Relaxed structures: Cmcm CaPtO3(011) on P-4m2 CdZnTe2(001) [zincblende (100)]

2 cells of CaPtO3(011) on 4 of CdZnTe2(001), with [100] along [110]; the film is strained by +1.9% and −0.3% in the plane and −0.6% along its normal. The learned potential PET-MAD placed the film on the substrate, for up to three pairs of terminations. DFT then relaxed up to 6 Å on each side of the interface, with the rest of the substrate held and the rest of the film rigid, and the same atoms of each slab alone.

The interface (32 Ca, 16 Cd, 96 O, 32 Pt, 32 Te and 16 Zn atoms), relaxed in r2SCAN+rVV10:
224
Lattice="4.4305 4.4305 0 -8.861 8.861 0 0 0 60.48" pbc="T T F"
Zn 2.218 2.222 6.704
Te -2.206 4.206 6.705
Te 2.222 4.668 6.709
Zn -2.213 6.652 6.704
Te -6.636 8.637 6.705
Te -2.208 9.098 6.709
Cd -4.42 4.427 8.487
Cd 0.008 4.429 8.49
Cd -8.851 8.857 8.487
Cd -4.422 8.859 8.49
Te 0.008 2.212 10.231
Te -4.422 6.643 10.231
Te -0.007 6.645 10.232
Te -4.438 11.075 10.232
Zn -2.215 2.215 11.681
Zn 2.215 2.215 11.681
Zn -6.646 6.646 11.681
Zn -2.215 6.646 11.681
Te -2.215 4.431 13.144
Te 2.215 4.431 13.144
Te -6.646 8.861 13.144
Te -2.215 8.861 13.144
Cd 0 0 14.872
Cd -4.431 4.431 14.872
Cd 0 4.431 14.872
Cd -4.431 8.861 14.872
Te 0 2.215 16.599
Te -4.431 6.646 16.599
Te 0 6.646 16.599
Te -4.431 11.076 16.599
Zn -2.215 2.215 18.062
Zn 2.215 2.215 18.062
Zn -6.646 6.646 18.062
Zn -2.215 6.646 18.062
Te -2.215 4.431 19.525
Te 2.215 4.431 19.525
Te -6.646 8.861 19.525
Te -2.215 8.861 19.525
Cd 0 0 21.252
Cd -4.431 4.431 21.252
Cd 0 4.431 21.252
Cd -4.431 8.861 21.252
Te 0 2.215 22.98
Te -4.431 6.646 22.98
Te 0 6.646 22.98
Te -4.431 11.076 22.98
Zn -2.215 2.215 24.443
Zn 2.215 2.215 24.443
Zn -6.646 6.646 24.443
Zn -2.215 6.646 24.443
Te -2.177 4.409 25.898
Te 2.395 4.445 25.911
Te -6.641 8.847 25.899
Te -2.08 8.91 25.915
Cd 0.153 4.684 27.484
Cd -4.352 8.989 27.498
Cd -4.208 4.617 27.814
Cd -8.685 8.866 27.817
Te -0.754 6.789 28.997
Te -0.429 2.347 29.252
Te -4.975 11.047 29.304
Te -4.853 6.899 29.47
Zn -2.659 10.076 29.931
Zn 1.266 5.685 30.178
O 0.325 1.987 31.192
O 2.5 4.302 31.207
O -0.163 4.841 31.384
O -2.518 2.572 31.488
O -4.699 4.819 31.838
O -2.486 7.048 31.837
Pt -4.463 6.807 32.136
Pt -2.295 9.064 32.102
Ca -2.25 4.638 32.325
Pt -1.243 1.361 32.395
Pt 0.991 3.588 32.356
Ca -6.668 9.037 32.397
O -6.521 6.672 32.494
Ca -0.181 6.964 32.464
O -4.316 8.855 32.508
Ca -4.459 11.232 32.487
O -8.76 8.916 33.234
O -6.564 11.113 33.241
O -0.639 3.007 33.448
O 1.594 5.163 33.459
O -1.245 5.819 34.25
O -4.192 6.545 34.19
O -3.465 3.6 34.252
O -1.945 8.723 34.317
O -6.457 8.807 34.742
O -4.234 11.015 34.779
Pt -2.945 5.299 35.24
Ca -6.209 6.331 35.215
Pt -8.439 8.577 35.232
Ca -3.982 8.562 35.212
Pt -6.227 10.789 35.233
Ca -1.819 1.968 35.288
Ca 0.393 4.167 35.287
Pt -0.721 7.505 35.298
O 0.661 1.689 35.709
O 2.88 3.903 35.719
O -1.694 4.051 36.219
O 0.558 6.227 36.223
O -4.615 4.772 36.298
O -2.418 6.969 36.299
O -5.197 7.549 37.123
O -2.982 9.764 37.123
O -8.136 8.265 37.197
O -5.921 10.481 37.197
O -1.58 1.724 37.674
O 0.636 3.94 37.674
Ca 0.871 1.474 38.166
Pt -1.34 3.693 38.165
Ca 3.087 3.689 38.166
Ca -3.551 5.909 38.166
Pt 0.875 5.908 38.165
Pt -6.879 7.014 38.166
Ca -1.335 8.124 38.166
Pt -4.663 9.229 38.166
O -3.317 3.445 38.656
O -1.102 5.66 38.656
O -5.62 5.765 39.133
O -3.405 7.98 39.133
O -6.346 8.695 39.21
O -4.131 10.91 39.21
O -0.287 0.424 40.053
O 1.928 2.639 40.053
O -1.011 3.356 40.127
O 1.204 5.571 40.127
O -3.316 5.676 40.604
O -1.1 7.891 40.604
Pt 0.246 2.104 41.095
Ca -3.08 3.21 41.096
Pt 2.462 4.32 41.095
Pt -5.292 5.429 41.095
Ca -0.865 5.426 41.096
Ca -7.502 7.645 41.095
Pt -3.076 7.644 41.095
Ca -5.287 9.86 41.095
O -5.054 7.396 41.586
O -2.838 9.612 41.586
O -1.437 1.57 42.14
O 0.779 3.785 42.14
O -7.356 9.716 42.062
O -5.141 11.931 42.062
O -2.023 4.375 42.982
O 0.192 6.591 42.982
O -4.963 5.092 43.056
O -2.747 7.307 43.056
O -7.267 7.412 43.533
O -5.052 9.627 43.533
Ca -0.377 2.735 44.025
Pt -3.705 3.841 44.025
Ca 1.838 4.95 44.025
Pt -1.49 6.056 44.025
Ca -4.816 7.162 44.026
Pt -7.028 9.38 44.024
Ca -2.601 9.377 44.026
Pt -4.812 11.595 44.024
O -0.144 0.272 44.516
O 2.071 2.487 44.516
O -2.446 2.591 44.992
O -0.231 4.806 44.992
O -3.173 5.521 45.069
O -0.958 7.737 45.069
O -5.975 6.112 45.912
O -3.759 8.327 45.912
O -6.699 9.043 45.986
O -4.484 11.259 45.986
O -0.142 2.502 46.463
O 2.073 4.718 46.463
Pt -2.118 2.255 46.954
Ca -4.329 4.471 46.954
Pt 0.097 4.471 46.954
Ca -2.113 6.687 46.954
Pt -5.441 7.792 46.954
Ca -8.768 8.898 46.955
Pt -3.226 10.007 46.954
Ca -6.552 11.113 46.955
O -1.88 4.223 47.445
O 0.335 6.438 47.445
O -4.183 6.543 47.921
O -1.967 8.758 47.921
O -7.124 7.257 47.999
O -4.909 9.473 47.999
O 1.155 1.193 48.873
O -1.785 1.914 48.919
O 3.37 3.408 48.873
O 0.43 4.129 48.919
O -4.141 4.281 49.395
O -1.926 6.496 49.395
Ca -6.082 8.429 49.85
Ca -3.866 10.644 49.85
Pt -0.544 0.677 49.909
Pt 1.672 2.893 49.909
Ca -1.652 4.003 49.912
Ca 0.563 6.218 49.912
Pt -3.898 6.252 49.866
Pt -1.682 8.468 49.866
O -5.89 6.028 50.34
O -3.674 8.243 50.34
O -0.022 2.37 50.923
O 2.193 4.586 50.923
O -8.142 8.272 50.874
O -5.927 10.488 50.874
O -2.868 3.006 51.736
O -0.653 5.221 51.736
O -3.609 5.953 51.814
O -1.394 8.168 51.814
O -5.868 8.214 52.567
O -3.653 10.43 52.567
Ca -5.622 5.753 52.683
Ca -3.407 7.968 52.683
Pt -2.337 4.691 52.807
Pt -0.122 6.907 52.807
Ca -1.354 1.493 52.906
Ca 0.861 3.709 52.906
Pt -7.931 8.061 52.855
Pt -5.716 10.276 52.855
O -7.653 10 53.338
O -5.438 12.216 53.338
O -4.048 4.184 53.746
O -1.833 6.4 53.746
O -1.148 3.5 53.767
O 1.067 5.715 53.767

The strained slab of Cmcm CaPtO3(011) alone (32 Ca, 96 O and 32 Pt atoms), relaxed in r2SCAN+rVV10:
160
Lattice="4.4305 4.4305 0 -8.861 8.861 0 0 0 35.84" pbc="T T F"
O -2.362 2.52 6.733
O -0.147 4.735 6.733
O 0.529 1.843 6.753
O 2.745 4.059 6.753
O -4.73 4.887 7.112
O -2.515 7.102 7.112
Ca -2.151 4.524 7.545
Ca 0.064 6.739 7.545
Pt -4.435 6.807 7.634
Pt -2.219 9.022 7.634
Pt -1.167 1.324 7.687
Pt 1.049 3.539 7.687
Ca -6.725 9.097 7.787
Ca -4.51 11.312 7.787
O -6.49 6.647 7.946
O -4.275 8.862 7.946
O -8.737 8.894 8.661
O -6.522 11.109 8.661
O -0.632 3.005 8.752
O 1.584 5.22 8.752
O -3.496 3.654 9.546
O -1.281 5.87 9.546
O -4.2 6.573 9.667
O -1.985 8.788 9.667
O -6.456 8.826 10.139
O -4.241 11.041 10.139
Ca -1.827 1.985 10.559
Ca 0.388 4.2 10.559
Pt -2.94 5.313 10.591
Ca -6.262 6.419 10.61
Pt -0.724 7.528 10.591
Pt -8.444 8.598 10.61
Ca -4.046 8.634 10.61
Pt -6.229 10.814 10.61
O 0.654 1.716 11.076
O 2.869 3.931 11.076
O -1.688 4.062 11.565
O -4.619 4.777 11.645
O 0.527 6.278 11.565
O -2.403 6.992 11.644
O -5.212 7.583 12.485
O -2.997 9.798 12.485
O -8.151 8.299 12.559
O -5.936 10.515 12.559
O -1.595 1.758 13.036
O 0.62 3.973 13.036
Ca 0.856 1.508 13.528
Pt -1.355 3.727 13.527
Ca 3.071 3.723 13.528
Ca -3.566 5.943 13.527
Pt 0.86 5.942 13.527
Pt -6.894 7.048 13.527
Ca -1.351 8.158 13.527
Pt -4.678 9.263 13.527
O -3.333 3.479 14.018
O -1.117 5.694 14.018
O -5.635 5.799 14.494
O -3.42 8.014 14.494
O -6.362 8.729 14.572
O -4.146 10.944 14.572
O -0.302 0.458 15.414
O 1.913 2.673 15.414
O -1.026 3.39 15.488
O 1.189 5.605 15.488
O -3.331 5.71 15.965
O -1.116 7.925 15.965
Pt 0.231 2.138 16.457
Ca -3.095 3.244 16.458
Pt 2.447 4.354 16.457
Pt -5.307 5.463 16.456
Ca -0.88 5.459 16.458
Ca -7.517 7.679 16.457
Pt -3.091 7.678 16.456
Ca -5.302 9.894 16.457
O -5.069 7.43 16.948
O -2.854 9.646 16.948
O -7.371 9.75 17.424
O -5.156 11.965 17.424
O -1.452 1.604 17.502
O 0.763 3.819 17.502
O -2.038 4.409 18.344
O 0.177 6.625 18.344
O -4.978 5.126 18.418
O -2.763 7.341 18.418
O -7.282 7.446 18.895
O -5.067 9.661 18.895
Ca -0.392 2.769 19.386
Pt -3.72 3.875 19.386
Ca 1.823 4.984 19.386
Pt -1.505 6.09 19.386
Ca -4.831 7.196 19.387
Pt -7.043 9.414 19.386
Ca -2.616 9.411 19.387
Pt -4.828 11.629 19.386
O -0.159 0.305 19.877
O 2.056 2.521 19.877
O -2.462 2.625 20.353
O -0.246 4.84 20.353
O -3.188 5.555 20.431
O -0.973 7.77 20.431
O -5.99 6.146 21.273
O -3.775 8.361 21.273
O -6.714 9.077 21.348
O -4.499 11.293 21.348
O -0.157 2.536 21.825
O 2.058 4.751 21.825
Pt -2.133 2.289 22.316
Ca -4.344 4.505 22.316
Pt 0.082 4.505 22.316
Ca -2.128 6.721 22.316
Pt -5.456 7.826 22.316
Ca -8.783 8.932 22.317
Pt -3.241 10.041 22.316
Ca -6.568 11.147 22.317
O -1.895 4.257 22.807
O 0.32 6.472 22.807
O -4.198 6.576 23.283
O -1.983 8.792 23.283
O -7.139 7.291 23.361
O -4.924 9.507 23.361
O 1.14 1.227 24.235
O 3.355 3.442 24.235
O -1.8 1.948 24.28
O 0.415 4.163 24.28
O -4.157 4.315 24.756
O -1.941 6.53 24.756
Pt -3.913 6.286 25.227
Ca -6.097 8.463 25.211
Pt -1.697 8.502 25.227
Ca -3.882 10.678 25.211
Pt -0.559 0.711 25.271
Pt 1.656 2.927 25.271
Ca -1.667 4.037 25.274
Ca 0.548 6.252 25.274
O -5.905 6.061 25.701
O -3.689 8.277 25.701
O -8.157 8.306 26.236
O -5.942 10.521 26.236
O -0.037 2.404 26.284
O 2.178 4.62 26.284
O -2.883 3.04 27.097
O -0.668 5.255 27.097
O -3.624 5.987 27.176
O -1.409 8.202 27.176
O -5.883 8.248 27.928
O -3.668 10.464 27.928
Ca -5.637 5.787 28.045
Ca -3.422 8.002 28.045
Pt -2.353 4.725 28.168
Pt -0.137 6.941 28.168
Pt -7.946 8.095 28.216
Pt -5.731 10.31 28.216
Ca -1.369 1.527 28.267
Ca 0.846 3.743 28.267
O -7.668 10.034 28.7
O -5.453 12.249 28.7
O -1.163 3.534 29.129
O -4.063 4.218 29.107
O 1.052 5.749 29.129
O -1.848 6.434 29.107
